Relaxed structures from a DFT study of the asymmetric 46.4° grain boundary (12 -11 5)/(16 -3 -5) (Σ29) in L12 Al3Sc

They can include metastable forms and reference structures, such as a clean host or a free molecule. Learned potentials proposed many of the starting structures, and made any amorphous part.

A form of the boundary (399 Al and 133 Sc atoms), relaxed in r2SCAN:
532
Lattice="12.2598 0 0.0105 -5.4488 23.1975 -0.0021 5.5812 -5.4676 32.7996" pbc="T T T"
Al 4.126 2.048 0.116
Sc 1.333 13.655 0.153
Al -0.727 15.683 0.193
Al 2.12 4.091 0.272
Sc -2.777 17.714 0.27
Al 0.072 6.137 0.436
Al 7.416 19.736 0.385
Al 10.252 8.178 0.546
Al 8.193 10.195 0.608
Sc 5.416 21.785 0.614
Al 6.123 12.204 0.683
Al 8.843 0.623 0.763
Al 4.029 14.292 0.846
Sc 6.85 2.685 0.864
Al 4.822 4.708 0.995
Al 1.987 16.335 0.964
Sc 2.794 6.765 1.117
Al -0.05 18.364 1.057
Al -2.087 20.394 1.104
Al -4.083 22.44 1.24
Al 0.729 8.822 1.259
Sc -1.347 10.856 1.39
Al 8.836 12.859 1.407
Sc 6.748 14.867 1.431
Al 11.646 1.276 1.486
Al 9.593 3.323 1.619
Al 7.543 5.363 1.744
Al 4.689 16.939 1.691
Al 5.507 7.401 1.829
Sc 2.664 19 1.835
Al 3.448 9.452 1.93
Sc 4.114 -0.103 2.024
Al 0.677 21.08 1.961
Al 1.349 11.525 2.098
Al 2.139 1.942 2.205
Al -0.715 13.529 2.208
Al -2.779 15.546 2.211
Al 7.383 17.559 2.249
Sc 0.084 3.967 2.329
Al 10.286 5.999 2.463
Al 5.365 19.596 2.51
Sc 8.229 8.026 2.602
Al 6.158 10.067 2.634
Al 3.374 21.67 2.715
Al 6.834 0.56 2.817
Sc 4.057 12.148 2.757
Al 4.854 2.566 2.957
Al 1.975 14.205 2.977
Sc -0.082 16.208 2.965
Sc -4.17 20.232 3.033
Al 2.815 4.583 3.095
Al -2.081 18.225 3.069
Al 0.802 6.639 3.183
Al -1.3 8.708 3.326
Al 8.873 10.699 3.409
Al 6.781 12.696 3.44
Al 6.153 22.313 3.367
Sc 9.608 1.15 3.485
Al 4.717 14.808 3.607
Al 7.587 3.266 3.693
Sc 5.508 5.269 3.782
Al 2.607 16.858 3.809
Al -1.426 20.812 3.781
Al 1.977 -0.255 3.87
Al 3.509 7.323 3.879
Al 0.591 18.916 3.898
Sc 1.41 9.365 3.971
Al 7.398 15.377 3.998
Al -0.671 11.41 4.224
Sc 9.473 13.37 4.207
Al 12.37 1.784 4.257
Al 10.272 3.835 4.353
Al 8.255 5.851 4.573
Al 6.24 7.864 4.642
Sc 5.307 17.43 4.597
Al 4.102 10.041 4.681
Al 3.348 19.574 4.667
Al 8.168 17.867 4.829
Sc 1.227 21.69 4.84
Al 1.986 12.118 4.906
Sc 2.924 2.283 5.101
Al 0.906 4.471 5.138
Sc 11.039 6.523 5.121
Al -0.083 14.204 5.11
Al -2.199 16.065 5.058
Al 6.118 20.154 5.102
Al 8.994 8.555 5.419
Sc 6.849 10.452 5.416
Al 7.67 1.155 5.454
Al 4.743 12.651 5.456
Al 4.196 22.141 5.501
Al -3.399 20.207 5.679
Al 3.696 -0.72 5.808
Al 5.623 3.287 5.788
Al 0.213 17.056 5.792
Al 1.58 7.241 5.897
Sc 2.706 14.763 5.861
Al 3.521 5.209 5.99
Sc 12.58 -0.549 6.193
Al 10.354 1.552 6.218
Al -0.65 9.216 6.241
Al 7.386 12.983 6.235
Al -0.727 19.816 6.208
Al 9.574 11.151 6.309
Al 2.82 17.521 6.545
Sc 4.302 8.056 6.643
Al 2.027 10.072 6.626
Sc 7.439 15.69 6.625
Sc 8.34 3.72 6.728
Al 5.476 0.895 6.776
Al 11.167 4.227 6.836
Al 6.236 5.784 6.766
Al 0.669 2.233 6.924
Al -2.338 14.088 6.957
Al 6.907 18.419 6.955
Sc -0.077 12.11 7.121
Al 1.824 19.872 7.062
Al 9.003 6.493 7.212
Al 4.867 10.865 7.412
Al 7.729 -0.648 7.463
Sc -2.562 18.054 7.488
Sc 4.642 19.905 7.497
Al 5.099 14.044 7.63
Al 7.174 8.343 7.65
Al -0.103 6.66 7.761
Al 4.965 16.816 7.818
Al -2.779 21.176 7.96
Sc 2.868 0.838 8.116
Al 2.584 3.719 8.136
Sc 0.149 15.34 8.102
Al 10.325 -0.418 8.263
Al 7.595 11.062 8.304
Al 0.072 18.232 8.473
Sc 2.702 6.553 8.562
Al 10.375 2.4 8.701
Sc 2.854 12.387 8.724
Sc -0.001 21.205 8.699
Al 7.724 13.88 8.751
Sc 5.487 3.645 8.943
Al 2.795 9.395 8.929
Al 10.334 8.083 9.042
Al 2.881 15.261 9.018
Al 10.28 5.131 9.057
Al 10.297 10.898 9.106
Al 7.672 16.798 9.061
Al 7.545 19.679 9.126
Al 12.948 -0.687 9.251
Al 5.441 0.79 9.321
Al 5.431 6.589 9.313
Sc 2.787 18.171 9.409
Al -1.84 13.646 9.505
Al 12.99 2.229 9.62
Sc 5.548 9.428 9.713
Al 2.795 21.032 9.662
Al 0.709 5.002 9.795
Al 5.56 12.312 9.845
Al -1.917 16.603 9.819
Sc 8.235 0.764 9.924
Al 0.693 7.971 10.025
Al 0.667 10.83 10.04
Al -1.972 19.506 10.037
Al 8.213 3.611 10.079
Sc 8.179 6.522 10.238
Sc 5.583 15.209 10.186
Al 0.81 13.629 10.343
Al 5.542 18.131 10.283
Al 3.445 -0.783 10.356
Al 3.453 2.172 10.532
Al 8.271 9.372 10.516
Sc 5.488 20.994 10.642
Al 3.485 4.971 10.729
Al 0.815 16.555 10.682
Al 10.951 0.647 10.89
Sc 8.272 12.201 10.911
Al 3.496 7.822 11.03
Al 0.754 19.482 10.972
Sc 10.976 3.507 11.248
Al 3.476 10.782 11.182
Al 8.3 15.093 11.195
Al 6.217 -0.877 11.28
Al 10.945 6.416 11.392
Al 3.485 13.621 11.367
Sc 8.281 17.984 11.448
Al 6.223 2.11 11.485
Al 6.191 4.926 11.608
Sc 10.957 9.268 11.59
Al 8.227 20.87 11.605
Al 3.516 16.519 11.667
Sc 13.675 0.552 11.848
Al -1.252 12.115 11.787
Al 6.208 7.787 11.92
Al 3.484 19.399 11.936
Sc -1.219 14.988 12.04
Al 1.431 3.436 12.125
Al 8.922 -0.91 12.192
Al 6.215 10.666 12.182
Sc 1.435 6.307 12.325
Al -1.246 17.884 12.295
Al 8.905 1.969 12.432
Al 6.218 13.534 12.427
Al 1.43 9.195 12.521
Al 8.893 4.856 12.644
Sc -1.294 20.776 12.567
Sc 1.441 12.064 12.741
Al 6.224 16.428 12.69
Al 4.167 0.483 12.798
Al 8.916 7.708 12.882
Al 6.201 19.316 12.907
Sc 4.158 3.369 13.044
Al 1.475 14.929 12.98
Al 8.943 10.57 13.139
Al 11.647 -1.006 13.171
Sc 1.466 17.815 13.244
Al 4.168 6.23 13.266
Al 11.656 1.864 13.444
Al 8.967 13.456 13.397
Sc 4.161 9.116 13.499
Al 1.443 20.699 13.522
Al 11.65 4.768 13.675
Al 4.169 11.987 13.731
Al 8.966 16.329 13.658
Sc 6.893 0.404 13.767
Al 11.651 7.634 13.882
Al 8.942 19.23 13.898
Al 6.879 3.286 13.998
Sc 4.176 14.86 13.957
Al 2.118 -1.085 14.119
Al -0.589 10.505 14.099
Sc 6.88 6.151 14.22
Al 4.17 17.743 14.226
Al -0.578 13.371 14.33
Al 2.118 1.792 14.373
Al 6.891 9.022 14.463
Sc 4.163 20.63 14.477
Al 2.117 4.681 14.613
Al -0.575 16.253 14.573
Al 9.607 0.315 14.736
Sc 6.904 11.895 14.707
Al 2.117 7.559 14.838
Al -0.587 19.141 14.832
Al 6.901 14.78 14.946
Sc 9.6 3.198 14.959
Al 4.845 -1.166 15.079
Al 2.124 10.429 15.058
Al 9.602 6.076 15.196
Sc 6.896 17.667 15.201
Al 4.84 1.716 15.321
Al 2.137 13.299 15.289
Sc 9.614 8.945 15.436
Al 6.887 20.551 15.442
Al 2.138 16.174 15.531
Al 4.843 4.598 15.562
Sc 12.331 0.235 15.7
Al 9.628 11.815 15.671
Al 4.843 7.474 15.792
Al 2.134 19.056 15.788
Al 12.325 3.114 15.942
Sc 9.631 14.692 15.911
Al 7.57 -1.25 16.042
Al 4.848 10.349 16.033
Sc 12.329 5.994 16.171
Al 9.623 17.577 16.159
Al 7.568 1.639 16.291
Al 4.855 13.22 16.265
Sc 2.805 -2.732 16.398
Al 0.08 8.867 16.398
Al 7.565 4.514 16.53
Al 4.852 16.095 16.504
Al 2.797 0.157 16.636
Sc 0.091 11.74 16.624
Al 7.572 7.385 16.762
Al 4.85 18.983 16.754
Sc 2.789 3.041 16.885
Al 0.095 14.619 16.854
Al 10.287 -1.323 17.008
Al 7.577 10.259 17.003
Al 2.792 5.919 17.124
Sc 0.089 17.499 17.096
Al 7.577 13.135 17.234
Al 10.282 1.559 17.264
Al 5.534 -2.817 17.353
Sc 2.806 8.788 17.36
Al 10.284 4.434 17.506
Al 7.581 16.018 17.475
Sc 5.524 0.066 17.595
Al 2.818 11.658 17.599
Al 10.296 7.305 17.738
Al 7.575 18.899 17.717
Al 5.519 2.953 17.85
Sc 2.82 14.535 17.837
Al 13.007 -1.407 17.964
Al 10.303 10.174 17.958
Sc 5.517 5.838 18.088
Al 2.813 17.419 18.06
Al 12.996 1.481 18.222
Al 10.303 13.053 18.183
Sc 8.257 -2.896 18.318
Al 5.529 8.711 18.333
Al 10.302 15.941 18.423
Al 12.998 4.362 18.466
Al 8.25 -0.01 18.569
Sc 5.54 11.583 18.576
Al 0.75 7.229 18.686
Al -1.957 18.818 18.666
Sc 8.244 2.874 18.838
Al 5.541 14.447 18.797
Al 3.478 -1.496 18.897
Al 0.769 10.1 18.913
Sc 5.527 17.33 19.029
Al 3.454 1.405 19.138
Al 8.251 5.746 19.064
Al 0.77 12.966 19.121
Al 10.977 -2.965 19.273
Sc 8.26 8.618 19.297
Al 3.454 4.278 19.398
Al 0.765 15.869 19.352
Al 8.252 11.503 19.529
Sc 10.955 -0.082 19.551
Al 0.773 18.739 19.625
Al 3.477 7.164 19.656
Al 10.946 2.804 19.816
Sc 8.262 14.364 19.752
Al 6.22 -1.583 19.888
Al 3.504 10.026 19.914
Al 8.253 17.251 19.997
Al 6.197 1.305 20.106
Sc 10.979 5.669 20.055
Sc 13.714 -3.042 20.228
Al 3.528 12.878 20.152
Al 10.99 8.539 20.275
Al 6.202 4.199 20.368
Al 3.516 15.764 20.363
Al 13.666 -0.15 20.5
Sc 10.986 11.427 20.471
Al 6.205 7.068 20.613
Al 3.498 18.644 20.603
Al 10.989 14.298 20.671
Sc 13.639 2.745 20.755
Al 8.936 -1.666 20.86
Al 6.212 9.946 20.876
Sc -1.255 17.181 20.948
Al 13.672 5.619 21.008
Al 8.904 1.215 21.128
Al 4.194 -3.137 21.19
Sc 1.463 8.465 21.205
Al 6.229 12.807 21.187
Sc 4.139 -0.251 21.348
Al 6.198 15.624 21.311
Al 8.935 4.112 21.429
Al 1.476 11.317 21.404
Sc 1.444 14.227 21.547
Al 6.203 18.611 21.516
Al 4.12 2.641 21.601
Al 8.945 6.952 21.613
Al 11.666 -1.748 21.823
Al 8.925 9.911 21.766
Sc 4.148 5.533 21.884
Al 1.469 17.086 21.905
Al 11.605 1.179 22.113
Al 8.936 12.762 22.067
Sc 6.932 -3.261 22.153
Al 4.149 8.361 22.28
Al 8.968 15.562 22.264
Al 8.975 18.516 22.439
Al 6.879 -0.397 22.513
Al 11.61 4.105 22.452
Sc 6.837 2.524 22.61
Sc 4.241 11.212 22.557
Al 4.207 14.122 22.716
Al 14.392 -1.772 22.759
Al 11.753 6.904 22.756
Al 11.727 9.763 22.771
Sc 4.186 16.97 22.871
Al 14.337 1.13 22.976
Al 6.86 5.422 22.951
Al 11.711 12.732 23.001
Al 9.625 -3.299 23.133
Sc 6.872 8.306 23.083
Al -0.57 15.505 23.176
Al 14.26 4.088 23.29
Sc 9.633 -0.438 23.386
Al 6.989 11.144 23.482
Al 6.979 16.944 23.474
Al -0.528 18.421 23.545
Al 4.875 -1.946 23.67
Al 4.749 0.936 23.734
Al 2.123 6.835 23.689
Al 2.14 12.602 23.738
Al 9.539 2.472 23.778
Al 2.087 9.65 23.753
Al 9.625 8.339 23.866
Sc 6.934 14.088 23.852
Al 4.696 3.854 24.044
Sc 12.421 -3.472 24.096
Sc 9.566 5.346 24.072
Al 2.045 15.334 24.095
Sc 9.718 11.181 24.233
Al 12.348 -0.499 24.322
Al 4.826 6.672 24.491
Al 2.095 18.151 24.532
Sc 12.272 2.393 24.693
Al 9.836 14.014 24.66
Sc 9.552 16.896 24.679
Al 15.199 -3.442 24.835
Al 7.455 0.917 24.977
Al 12.523 11.074 25.035
Al 5.246 9.39 25.145
Al 7.321 3.689 25.166
Sc 7.779 -2.171 25.298
Sc 14.982 -0.321 25.307
Al 4.692 18.382 25.333
Al 7.553 6.868 25.383
Al 3.417 11.241 25.583
Al 10.596 -2.139 25.734
Sc 12.497 5.623 25.674
Al 5.513 -0.685 25.84
Al 14.759 3.646 25.839
Al 11.751 15.5 25.871
Al 6.184 11.95 26.029
Al 1.253 13.506 25.959
Al 6.944 16.838 26.019
Sc 4.081 14.014 26.068
Sc 4.981 2.044 26.17
Al 10.393 7.662 26.17
Sc 8.119 9.677 26.153
Al 9.601 0.212 26.25
Al 2.847 6.583 26.487
Al 13.147 -2.082 26.587
Al 5.034 4.75 26.56
Al 13.07 8.517 26.554
Al 2.066 16.182 26.577
Sc -0.16 18.283 26.603
Al 8.899 12.525 26.805
Sc 9.714 2.97 26.934
Al 10.84 10.492 26.899
Al 12.207 0.678 27.004
Al 6.797 14.447 27.007
Al 8.724 18.453 26.987
Al 15.819 -2.473 27.116
Al 8.224 -4.408 27.294
Al 7.677 5.083 27.339
Al 4.75 16.579 27.341
Sc 5.571 7.282 27.38
Al 3.427 9.179 27.376
Al 6.303 -2.421 27.693
Al 14.62 1.668 27.738
Al 12.503 3.529 27.685
Sc 1.382 11.211 27.674
Al 11.514 13.263 27.657
Sc 9.497 15.45 27.694
Al 10.434 5.615 27.889
Sc 11.194 -3.956 27.956
Al 4.252 -0.133 27.966
Al 9.072 -1.84 28.129
Al 8.318 7.692 28.114
Sc 7.114 0.304 28.198
Al 6.18 9.87 28.153
Al 4.165 11.883 28.222
Al 2.148 13.898 28.443
Al 0.05 15.949 28.539
Sc 2.947 4.364 28.588
Al 13.091 6.323 28.572
Al 5.022 2.356 28.797
Sc 11.01 8.368 28.824
Al 11.829 -1.182 28.898
Al 8.911 10.411 28.916
Al 10.443 17.988 28.926
Al 13.846 -3.078 29.014
Al 9.813 0.876 28.986
Sc 6.913 12.464 29.014
Al 4.833 14.468 29.102
Al 7.703 2.926 29.188
Sc 2.812 16.584 29.31
Al 6.267 -4.58 29.428
Al 5.639 5.037 29.356
Al 3.547 7.034 29.387
Al 13.721 9.025 29.469
Al 11.618 11.095 29.613
Al 14.501 -0.492 29.726
Al 9.606 13.15 29.701
Sc 16.591 -2.499 29.762
Sc 12.502 1.525 29.83
Al 10.445 3.529 29.819
Al 7.566 15.168 29.838
Sc 8.363 5.586 30.038
Al 5.586 17.174 29.978
Al 9.046 -3.937 30.08
Al 6.262 7.666 30.162
Sc 4.192 9.708 30.194
Al 7.056 -1.863 30.285
Al 2.134 11.734 30.332
Al 5.037 0.175 30.546
Sc 12.337 13.767 30.467
Al 15.199 2.188 30.585
Al 13.135 4.204 30.587
Al 10.281 15.791 30.59
Al 11.071 6.209 30.697
Al 11.743 -3.346 30.834
Sc 8.306 17.836 30.771
Al 8.972 8.281 30.865
Sc 9.757 -1.267 30.961
Al 6.913 10.333 30.967
Al 7.731 0.794 31.104
Al 4.877 12.37 31.052
Al 2.827 14.41 31.177
Al 0.774 16.458 31.31
Sc 5.672 2.866 31.364
Al 3.584 4.874 31.388
Sc 13.767 6.877 31.405
Al 11.691 8.911 31.536
Al 16.504 -4.706 31.555
Al 14.507 -2.661 31.691
Al 12.47 -0.63 31.739
Sc 9.626 10.969 31.679
Al 10.434 1.399 31.831
Al 7.598 13.025 31.8
Al 8.391 3.441 31.949
Sc 5.571 15.048 31.932
Al 3.577 17.11 32.033
Al 6.297 5.529 32.112
Sc 7.004 -4.051 32.182
Al 4.227 7.538 32.187
Al 2.168 9.555 32.249
Al 5.004 -2.003 32.41
Al 12.348 11.597 32.359
Sc 15.197 0.02 32.526
Al 10.3 13.642 32.523
Al 13.147 2.05 32.603
Sc 11.087 4.078 32.643
Al 8.294 15.686 32.679
Al 11.711 -5.468 32.8
Al 8.987 6.131 32.8
